Relaxed crystal structures

Sm3Au3Bi4 (I-43d), relaxed in r2SCAN:
{"group": "I-43d", "cell": {"a": 10.199}, "sites": [["Sm", "12a", 0.375, 0, 0.25], ["Au", "12b", 0.875, 0, 0.25], ["Bi", "16c", 0.0889, 0.0889, 0.0889]]}
